Relaxed structures from a DFT study of one Co atom on free-standing monolayer 1H-MoSe2 with one Se vacancy in the upper face

They can include metastable forms and reference structures, such as a clean host or a free molecule. Learned potentials proposed many of the starting structures, and made any amorphous part.

A slab (CoMo27Se53, net moment 3 μB), relaxed in r2SCAN+rVV10:
81
Lattice="14.8664 8.5831 0 -14.8664 8.5831 0 0 0 17" pbc="T T F"
Se -1.643 2.862 6.824
Se 1.68 2.862 6.823
Se -14.848 8.58 6.781
Se -11.508 8.567 6.805
Se 11.546 8.567 6.805
Se -1.632 14.289 6.837
Se 1.669 14.288 6.837
Se -4.94 2.852 6.885
Se -9.88 5.703 6.879
Se -6.581 5.711 6.894
Se -3.284 5.713 6.894
Se 0.019 5.711 6.893
Se 3.321 5.713 6.894
Se 6.618 5.711 6.894
Se -8.227 8.572 6.887
Se -4.929 8.573 6.907
Se -1.631 8.574 6.905
Se 1.668 8.574 6.905
Se 4.966 8.572 6.907
Se 8.265 8.572 6.887
Se -9.889 11.435 6.885
Se -6.586 11.43 6.894
Se -3.278 11.432 6.898
Se 0.019 11.436 6.899
Se 3.316 11.432 6.898
Se 6.624 11.429 6.894
Se -4.949 14.287 6.879
Mo -13.176 9.498 8.426
Mo 13.213 9.498 8.427
Mo -3.273 3.789 8.533
Mo 0.019 3.764 8.51
Mo 3.311 3.789 8.533
Mo -11.557 6.681 8.501
Mo -8.239 6.666 8.544
Mo 8.276 6.666 8.544
Mo -9.902 9.517 8.527
Mo 9.94 9.517 8.527
Mo -8.24 12.385 8.549
Mo -4.933 12.388 8.548
Mo -1.627 12.412 8.543
Mo 1.665 12.412 8.543
Mo 4.971 12.388 8.548
Mo 8.278 12.385 8.549
Mo -3.272 15.265 8.501
Mo 0.019 15.302 8.458
Mo -4.932 6.659 8.559
Mo -1.633 6.657 8.556
Mo 1.67 6.657 8.556
Mo 4.969 6.659 8.559
Mo -6.588 9.526 8.557
Mo -3.279 9.531 8.564
Mo 0.019 9.53 8.563
Mo 3.316 9.531 8.564
Mo 6.626 9.526 8.557
Co -14.846 8.582 10.115
Se -1.6 2.76 10.158
Se 1.637 2.76 10.158
Se -9.915 5.727 10.184
Se -6.593 5.708 10.209
Se -3.276 5.686 10.209
Se 0.019 5.667 10.191
Se 3.313 5.686 10.209
Se 6.63 5.708 10.209
Se -11.606 8.565 10.164
Se -8.257 8.573 10.201
Se -4.935 8.571 10.216
Se -1.63 8.566 10.219
Se 1.667 8.566 10.219
Se 4.972 8.571 10.216
Se 8.295 8.573 10.201
Se 11.643 8.565 10.164
Se -9.903 11.421 10.191
Se -6.586 11.437 10.21
Se 6.624 11.437 10.21
Se 9.94 11.421 10.191
Se -3.273 11.455 10.21
Se 0.019 11.456 10.206
Se 3.311 11.455 10.21
Se -4.914 14.311 10.184
Se -1.601 14.383 10.165
Se 1.638 14.383 10.165

A slab (CoMo27Se53, net moment 3 μB), relaxed in r2SCAN+rVV10:
81
Lattice="14.8664 8.5831 0 -14.8664 8.5831 0 0 0 17" pbc="T T F"
Co -0.001 15.229 6.218
Se -0.002 0.154 7.185
Se -11.506 8.606 7.324
Se 11.503 8.605 7.324
Se -1.768 14.245 7.287
Se 1.766 14.245 7.287
Se -4.971 2.873 7.437
Se -1.682 2.879 7.378
Se 1.68 2.877 7.38
Se 4.968 2.873 7.438
Se -9.857 5.715 7.414
Se -0.001 5.721 7.439
Se 9.855 5.715 7.415
Se -8.232 8.586 7.445
Se 8.23 8.586 7.444
Se -3.315 11.418 7.439
Se -0.001 11.421 7.411
Se 3.313 11.417 7.439
Se -6.588 5.722 7.459
Se -3.304 5.725 7.455
Se 3.302 5.725 7.455
Se 6.586 5.722 7.459
Se -4.949 8.577 7.469
Se -1.655 8.572 7.46
Se 1.653 8.572 7.46
Se 4.947 8.576 7.469
Se -6.61 11.438 7.453
Se 6.608 11.438 7.453
Mo -13.207 9.449 8.927
Mo 13.204 9.453 8.926
Mo 0.001 15.388 8.88
Mo -0.001 3.773 9.049
Mo -11.553 6.717 9.002
Mo 11.551 6.717 9.003
Mo 1.63 12.41 9.05
Mo -3.303 3.797 9.085
Mo 3.301 3.797 9.086
Mo -8.249 6.679 9.101
Mo -4.945 6.67 9.126
Mo -1.647 6.66 9.113
Mo 1.645 6.66 9.113
Mo 4.943 6.669 9.127
Mo 8.247 6.679 9.101
Mo -9.919 9.533 9.07
Mo -6.602 9.538 9.119
Mo -3.298 9.538 9.12
Mo -0.001 9.542 9.103
Mo 3.296 9.538 9.12
Mo 6.6 9.538 9.119
Mo 9.917 9.534 9.07
Mo -8.259 12.396 9.112
Mo -4.95 12.406 9.092
Mo -1.632 12.41 9.05
Mo 4.948 12.405 9.092
Mo 8.257 12.396 9.111
Se -1.575 14.45 10.607
Se 1.574 14.45 10.607
Se -1.612 2.721 10.666
Se 1.609 2.72 10.665
Se -0.001 5.658 10.748
Se -9.952 5.751 10.72
Se 9.95 5.751 10.72
Se -11.65 8.568 10.686
Se 11.648 8.57 10.686
Se -3.273 11.486 10.745
Se -0.001 11.486 10.732
Se 3.271 11.486 10.745
Se -6.611 5.719 10.774
Se -3.286 5.687 10.771
Se 3.284 5.687 10.771
Se 6.609 5.719 10.774
Se -8.282 8.587 10.757
Se -4.949 8.585 10.782
Se -1.642 8.578 10.77
Se 1.64 8.578 10.77
Se 4.946 8.585 10.782
Se 8.28 8.588 10.757
Se -9.927 11.425 10.751
Se 9.925 11.425 10.75
Se -6.594 11.455 10.767
Se 6.592 11.455 10.767

A slab (CoMo27Se53, net moment 1 μB), relaxed in r2SCAN+rVV10:
81
Lattice="14.8664 8.5831 0 -14.8664 8.5831 0 0 0 17" pbc="T T F"
Co -13.133 7.647 6.053
Se -0.02 17.145 7.446
Se -1.681 2.904 7.522
Se -1.665 14.289 7.541
Se 1.665 14.275 7.516
Se 1.653 2.84 7.57
Se -4.968 2.869 7.606
Se 4.96 2.875 7.62
Se -9.899 5.717 7.6
Se -6.608 5.728 7.625
Se -3.316 5.739 7.613
Se -0.002 5.737 7.6
Se 3.303 5.707 7.628
Se 6.604 5.722 7.633
Se 9.902 5.722 7.606
Se -11.6 8.607 7.592
Se -8.253 8.589 7.619
Se -4.959 8.591 7.633
Se -1.66 8.586 7.621
Se 1.656 8.573 7.622
Se 4.959 8.567 7.635
Se 8.253 8.582 7.618
Se 11.543 8.595 7.552
Se -6.609 11.448 7.632
Se -3.307 11.444 7.617
Se -0.008 11.421 7.601
Se 3.318 11.416 7.611
Se 6.608 11.436 7.625
Mo -1.591 0.998 9.111
Mo 0.029 15.284 9.125
Mo 1.52 0.921 9.19
Mo -3.297 3.812 9.247
Mo -0.011 3.792 9.216
Mo 11.587 6.69 9.221
Mo 9.924 9.542 9.25
Mo -1.638 12.414 9.248
Mo 1.65 12.393 9.237
Mo 3.287 15.254 9.23
Mo -6.609 3.818 9.277
Mo 3.283 3.782 9.27
Mo 6.603 3.815 9.289
Mo -8.27 6.681 9.274
Mo -4.958 6.679 9.285
Mo -1.656 6.673 9.27
Mo 1.647 6.664 9.276
Mo 4.95 6.662 9.293
Mo 8.266 6.679 9.28
Mo -9.921 9.546 9.256
Mo -6.615 9.54 9.288
Mo -3.303 9.546 9.285
Mo 0 9.533 9.273
Mo 3.304 9.528 9.283
Mo 6.612 9.531 9.287
Mo -4.949 12.409 9.277
Mo 4.949 12.399 9.269
Se 11.692 8.614 10.84
Se -1.609 2.787 10.872
Se 1.567 2.769 10.893
Se -4.937 2.855 10.917
Se -6.617 5.725 10.937
Se -3.296 5.703 10.928
Se -0.009 5.683 10.908
Se 3.283 5.688 10.937
Se 6.615 5.722 10.947
Se 9.953 5.75 10.915
Se -11.683 8.584 10.864
Se -8.291 8.589 10.934
Se -4.956 8.589 10.945
Se -1.649 8.58 10.935
Se 1.646 8.573 10.936
Se 4.955 8.576 10.946
Se 8.292 8.588 10.934
Se -9.931 11.428 10.934
Se 6.602 11.448 10.935
Se -6.601 11.453 10.943
Se -3.281 11.474 10.929
Se 0.008 11.462 10.911
Se 3.284 11.458 10.922
Se 4.922 14.32 10.913
Se -1.579 14.399 10.856
Se 1.605 14.369 10.866

A slab (CoMo27Se53, net moment 3 μB), relaxed in r2SCAN+rVV10:
81
Lattice="14.8664 8.5831 0 -14.8664 8.5831 0 0 0 17" pbc="T T F"
Se -1.667 2.892 6.807
Se 1.656 2.863 6.836
Se -11.56 8.587 6.837
Se 11.546 8.586 6.824
Se 14.858 8.578 6.781
Se -1.66 14.289 6.822
Se 1.673 14.276 6.805
Se -4.96 2.863 6.886
Se 4.951 2.859 6.899
Se -9.9 5.715 6.88
Se -6.607 5.725 6.896
Se -3.312 5.732 6.889
Se -0.002 5.736 6.88
Se 3.306 5.717 6.898
Se 6.605 5.719 6.905
Se 9.908 5.721 6.892
Se -8.263 8.588 6.898
Se -4.961 8.589 6.907
Se -1.658 8.589 6.895
Se 1.654 8.583 6.895
Se 4.957 8.576 6.907
Se 8.256 8.581 6.894
Se -6.612 11.444 6.905
Se -3.308 11.443 6.894
Se -0.002 11.44 6.885
Se 3.309 11.432 6.888
Se 6.61 11.437 6.895
Mo -1.638 0.982 8.428
Mo 0.032 15.253 8.425
Mo 1.603 0.928 8.458
Mo -3.292 3.81 8.528
Mo -0.01 3.795 8.502
Mo 3.283 3.797 8.543
Mo -8.264 6.678 8.549
Mo -1.656 6.676 8.545
Mo 1.651 6.672 8.549
Mo 11.595 6.695 8.509
Mo -9.937 9.528 8.543
Mo 0 9.537 8.55
Mo 9.927 9.534 8.533
Mo -1.647 12.415 8.533
Mo 1.653 12.411 8.528
Mo 4.954 12.395 8.545
Mo 3.281 15.261 8.502
Mo -6.607 3.815 8.55
Mo 6.602 3.812 8.562
Mo -4.957 6.675 8.558
Mo 4.953 6.667 8.564
Mo 8.264 6.678 8.555
Mo -6.617 9.539 8.564
Mo -3.303 9.544 8.56
Mo 3.302 9.536 8.557
Mo 6.613 9.535 8.56
Mo -4.951 12.401 8.555
Co -0.004 17.16 10.117
Se -1.616 2.809 10.164
Se 1.591 2.79 10.165
Se 4.934 2.849 10.206
Se -4.942 2.857 10.193
Se -6.614 5.721 10.211
Se -3.297 5.707 10.203
Se -0.005 5.694 10.184
Se 3.289 5.701 10.21
Se 6.612 5.721 10.219
Se 9.947 5.743 10.191
Se -11.657 8.567 10.165
Se -8.285 8.582 10.211
Se -4.957 8.585 10.217
Se -1.649 8.581 10.21
Se 1.648 8.579 10.211
Se 4.955 8.581 10.217
Se 8.283 8.587 10.209
Se 11.655 8.598 10.157
Se -6.606 11.45 10.219
Se 6.606 11.448 10.21
Se -3.289 11.464 10.209
Se 0.003 11.459 10.191
Se 3.293 11.458 10.202
Se 4.928 14.316 10.184
Se -1.593 14.379 10.157
Se 1.624 14.362 10.164

A slab (CoMo27Se53, net moment 3 μB), relaxed in r2SCAN+rVV10:
81
Lattice="14.8664 8.5831 0 -14.8664 8.5831 0 0 0 17" pbc="T T F"
Se -1.659 3.262 6.438
Se 1.689 2.858 6.783
Se 0.031 5.862 6.824
Se -11.55 8.588 6.837
Se 1.713 14.261 6.789
Se -9.883 5.724 6.893
Se -6.595 5.744 6.897
Se 6.613 5.726 6.948
Se -3.334 5.827 6.865
Se 3.317 5.75 6.881
Se -8.253 8.6 6.913
Se -4.954 8.636 6.938
Se 1.655 8.641 6.908
Se 4.967 8.587 6.923
Se 14.816 8.586 6.919
Se -1.661 8.667 6.915
Se -9.9 11.449 6.901
Se 3.329 11.44 6.905
Se 6.626 11.44 6.916
Se 9.893 11.398 6.889
Se 9.896 5.728 6.97
Se 8.277 8.566 6.97
Se -6.604 11.458 6.953
Se -3.29 11.495 6.986
Se -0.021 11.492 6.952
Se -1.697 14.331 7.016
Se 11.65 8.636 7.175
Co -1.535 1.565 7.895
Mo -0.018 3.856 8.349
Mo -3.249 3.823 8.409
Mo -13.222 9.507 8.44
Mo 3.279 3.823 8.512
Mo -11.575 6.682 8.515
Mo -1.642 6.725 8.517
Mo 1.664 6.709 8.537
Mo -9.942 9.53 8.55
Mo 0.173 15.204 8.524
Mo -6.579 3.839 8.554
Mo 6.587 3.811 8.593
Mo -8.247 6.687 8.56
Mo -4.962 6.706 8.566
Mo 4.94 6.677 8.579
Mo 8.243 6.659 8.64
Mo -6.622 9.545 8.597
Mo 6.604 9.538 8.591
Mo -3.302 9.569 8.613
Mo 0.005 9.569 8.588
Mo 3.314 9.55 8.575
Mo -4.974 12.405 8.637
Mo -1.637 12.439 8.646
Mo 1.689 12.413 8.56
Mo 4.972 12.406 8.56
Mo 11.425 6.643 8.734
Mo 9.863 9.556 8.664
Mo 13.461 8.459 9.283
Se -1.58 2.652 9.935
Se 1.557 2.812 10.078
Se -3.263 5.683 10.142
Se -0.006 5.677 10.121
Se -4.884 2.92 10.193
Se 4.892 2.854 10.207
Se -9.916 5.747 10.195
Se -6.598 5.736 10.225
Se 3.267 5.703 10.206
Se -11.665 8.58 10.173
Se -8.299 8.583 10.228
Se -1.638 8.581 10.236
Se 1.657 8.587 10.227
Se 4.941 8.585 10.241
Se 3.33 11.456 10.227
Se 6.631 11.474 10.221
Se 1.721 14.319 10.239
Se 6.555 5.709 10.262
Se -4.96 8.587 10.252
Se 8.196 8.589 10.287
Se -6.647 11.428 10.269
Se -3.291 11.467 10.293
Se 0.043 11.47 10.256
Se -1.546 14.461 10.289
Se -5.048 14.239 10.358
Se 11.319 8.473 10.562

A slab (CoMo27Se53, net moment 3 μB), relaxed in r2SCAN+rVV10:
81
Lattice="14.8664 8.5831 0 -14.8664 8.5831 0 0 0 17" pbc="T T F"
Se -1.497 3.268 6.639
Se 11.291 8.245 6.641
Se -5.003 2.888 6.821
Se 0.047 17.137 6.792
Se 1.725 2.848 6.923
Se -3.31 5.886 6.904
Se 8.115 8.506 6.905
Se -11.535 8.593 6.92
Se -1.604 14.247 6.925
Se 1.657 14.274 6.921
Se -9.904 5.717 6.972
Se 3.311 5.723 7.026
Se 6.57 5.685 7.023
Se -6.613 5.758 6.966
Se 0.055 5.821 6.992
Se -8.257 8.595 7.008
Se -4.962 8.628 7.027
Se -1.639 8.633 7.024
Se 1.66 8.604 7.036
Se 4.913 8.566 7.027
Se -9.897 11.439 7.017
Se -6.622 11.425 7.036
Se -3.301 11.437 7.026
Se 0.011 11.433 7.018
Se 3.293 11.435 7.009
Se 6.573 11.43 6.966
Se -5.013 14.207 6.993
Co -2.951 1.705 7.228
Mo -3.266 3.951 8.458
Mo 9.812 9.436 8.459
Mo 13.362 9.447 8.514
Mo -13.255 9.462 8.507
Mo 0.045 15.329 8.508
Mo -6.608 3.814 8.576
Mo 0.06 3.817 8.55
Mo -11.589 6.689 8.589
Mo -8.264 6.677 8.641
Mo -4.951 6.691 8.642
Mo -1.654 6.704 8.643
Mo 8.233 6.662 8.643
Mo 6.596 9.524 8.642
Mo 4.952 12.4 8.641
Mo -3.275 15.204 8.552
Mo 3.305 3.79 8.656
Mo 1.674 6.694 8.688
Mo 4.946 6.661 8.693
Mo -9.932 9.525 8.654
Mo -6.625 9.533 8.694
Mo 0.012 9.55 8.697
Mo -3.296 9.551 8.694
Mo 3.298 9.552 8.694
Mo -8.266 12.38 8.696
Mo -4.961 12.368 8.689
Mo -1.63 12.407 8.657
Mo 1.651 12.42 8.655
Se -4.888 2.822 10.104
Se -1.608 2.799 10.11
Se 11.636 8.574 10.113
Se 1.593 2.739 10.228
Se -1.575 14.416 10.229
Se -9.943 5.74 10.276
Se -6.602 5.687 10.273
Se -3.294 5.698 10.278
Se 0.001 5.674 10.277
Se 3.295 5.687 10.346
Se 6.615 5.717 10.341
Se -11.682 8.566 10.255
Se -8.295 8.559 10.327
Se -4.959 8.569 10.336
Se -1.645 8.578 10.342
Se 4.966 8.591 10.336
Se 8.285 8.586 10.277
Se -9.935 11.415 10.334
Se -3.278 11.468 10.346
Se 0.013 11.478 10.335
Se 3.307 11.486 10.328
Se 6.64 11.456 10.273
Se -4.915 14.327 10.278
Se 1.607 14.415 10.256
Se 1.659 8.59 10.361
Se -6.612 11.434 10.361

A slab (CoMo27Se53, net moment 3 μB), relaxed in r2SCAN+rVV10:
81
Lattice="14.8664 8.5831 0 -14.8664 8.5831 0 0 0 17" pbc="T T F"
Se 14.476 8.358 6.415
Se 11.412 8.556 6.913
Se -1.751 14.189 6.913
Se -1.643 2.861 7.017
Se 9.789 5.652 7.022
Se 1.656 14.313 7.017
Se 1.614 2.962 7.102
Se -6.565 5.672 7.131
Se -3.289 5.699 7.115
Se 6.516 5.667 7.14
Se -0.003 5.773 7.139
Se 3.273 5.872 7.099
Se -11.497 8.5 7.104
Se -8.146 8.482 7.1
Se -4.938 8.545 7.143
Se -1.659 8.59 7.116
Se 1.63 8.645 7.13
Se 4.931 8.618 7.143
Se 8.193 8.556 7.078
Se -6.701 11.393 7.14
Se -3.36 11.4 7.078
Se -0.016 11.45 7.071
Se 6.61 11.435 7.116
Se 9.908 11.428 7.071
Se 3.291 11.469 7.115
Se 4.998 14.277 7.139
Se 4.777 2.758 7.334
Co 1.139 0.662 7.814
Mo 13.222 9.328 8.422
Mo -0.177 15.37 8.422
Mo 11.503 6.641 8.581
Mo -3.285 3.741 8.723
Mo 8.211 6.648 8.736
Mo 9.895 9.502 8.693
Mo -5.003 12.37 8.736
Mo -1.691 12.401 8.692
Mo 1.597 12.451 8.723
Mo -0.033 3.829 8.761
Mo 6.557 3.786 8.831
Mo -8.185 6.621 8.812
Mo -4.924 6.624 8.793
Mo -1.661 6.688 8.78
Mo 4.926 6.721 8.813
Mo 1.642 6.768 8.811
Mo -6.583 9.489 8.813
Mo -3.3 9.534 8.775
Mo 6.607 9.542 8.775
Mo -0.028 9.585 8.772
Mo 3.275 9.59 8.793
Mo 8.287 12.35 8.773
Mo 4.961 12.384 8.78
Mo 3.299 15.222 8.761
Mo 3.186 4.156 8.882
Mo -9.675 9.264 8.883
Mo 2.866 1.655 8.975
Se 11.671 8.515 10.235
Se -1.657 14.433 10.235
Se -1.589 2.585 10.257
Se 9.924 5.729 10.339
Se 1.444 14.498 10.257
Se -3.267 5.632 10.425
Se -0.034 5.743 10.428
Se 6.596 5.721 10.447
Se -4.899 8.548 10.449
Se -1.657 8.602 10.44
Se 8.286 8.555 10.395
Se 4.953 8.65 10.449
Se -6.614 11.435 10.447
Se 6.622 11.43 10.44
Se 9.958 11.365 10.398
Se -3.315 11.481 10.395
Se -0.045 11.525 10.398
Se 3.244 11.522 10.425
Se 4.957 14.265 10.428
Se 4.875 2.815 10.467
Se -6.545 5.637 10.459
Se 1.609 8.679 10.458
Se 1.59 3.054 10.585
Se 3.285 5.938 10.575
Se -11.428 8.433 10.584
Se -8.082 8.459 10.575

A slab (CoMo27Se53, net moment 3 μB), relaxed in r2SCAN+rVV10:
81
Lattice="14.8664 8.5831 0 -14.8664 8.5831 0 0 0 17" pbc="T T F"
Se 2.126 2.722 6.592
Se -2.032 2.819 6.742
Se -0.014 17.064 6.707
Se -11.392 8.439 6.836
Se 11.424 8.502 6.877
Se -1.658 14.249 6.948
Se 1.638 14.239 6.941
Se 3.308 5.747 6.992
Se -0.056 5.812 6.975
Se -8.2 8.539 7.046
Se 8.206 8.557 7.048
Se -9.79 11.405 6.999
Se -0.016 11.42 7.038
Se 9.804 11.431 7.043
Se 4.992 14.235 7.031
Se -4.999 14.256 7.028
Se -6.615 5.701 7.08
Se 6.6 5.704 7.054
Se -3.354 5.761 7.051
Se -4.961 8.576 7.09
Se -1.686 8.604 7.067
Se 1.638 8.593 7.052
Se 4.94 8.576 7.064
Se -6.586 11.413 7.069
Se -3.317 11.426 7.062
Se 3.293 11.418 7.051
Se 6.579 11.412 7.073
Co 0.076 2.253 7.206
Mo -13.098 9.397 8.307
Mo 13.137 9.424 8.381
Mo -0.006 15.326 8.499
Mo 3.347 3.788 8.566
Mo -0.139 3.906 8.56
Mo -9.908 9.476 8.637
Mo -3.297 15.249 8.609
Mo 3.284 15.226 8.602
Mo -3.371 3.812 8.655
Mo 1.622 6.649 8.664
Mo -8.27 6.65 8.718
Mo -4.975 6.667 8.744
Mo -1.676 6.686 8.708
Mo 4.934 6.655 8.699
Mo 8.248 6.658 8.706
Mo -6.61 9.52 8.742
Mo -3.316 9.543 8.743
Mo -0.018 9.535 8.716
Mo 3.287 9.526 8.719
Mo 6.588 9.512 8.732
Mo 9.9 9.495 8.664
Mo -8.241 12.374 8.71
Mo -4.955 12.384 8.722
Mo -1.65 12.405 8.684
Mo 1.627 12.396 8.678
Mo 4.932 12.367 8.721
Mo 8.216 12.373 8.735
Se 1.566 2.728 10.012
Se -1.653 2.728 10.157
Se -11.692 8.565 10.219
Se 11.677 8.566 10.246
Se 1.567 14.413 10.249
Se 3.262 5.634 10.3
Se -9.959 11.401 10.295
Se 9.909 11.403 10.345
Se -4.916 14.323 10.334
Se 4.888 14.307 10.338
Se -1.585 14.424 10.254
Se -6.636 5.701 10.396
Se -3.307 5.678 10.364
Se -0.014 5.719 10.372
Se 6.591 5.703 10.365
Se 1.635 8.542 10.352
Se 4.928 8.548 10.38
Se -8.307 8.566 10.366
Se -4.964 8.575 10.408
Se -1.66 8.579 10.386
Se 8.277 8.561 10.365
Se -6.61 11.439 10.392
Se 3.257 11.449 10.371
Se 6.573 11.418 10.397
Se -3.285 11.475 10.382
Se -0.01 11.462 10.358
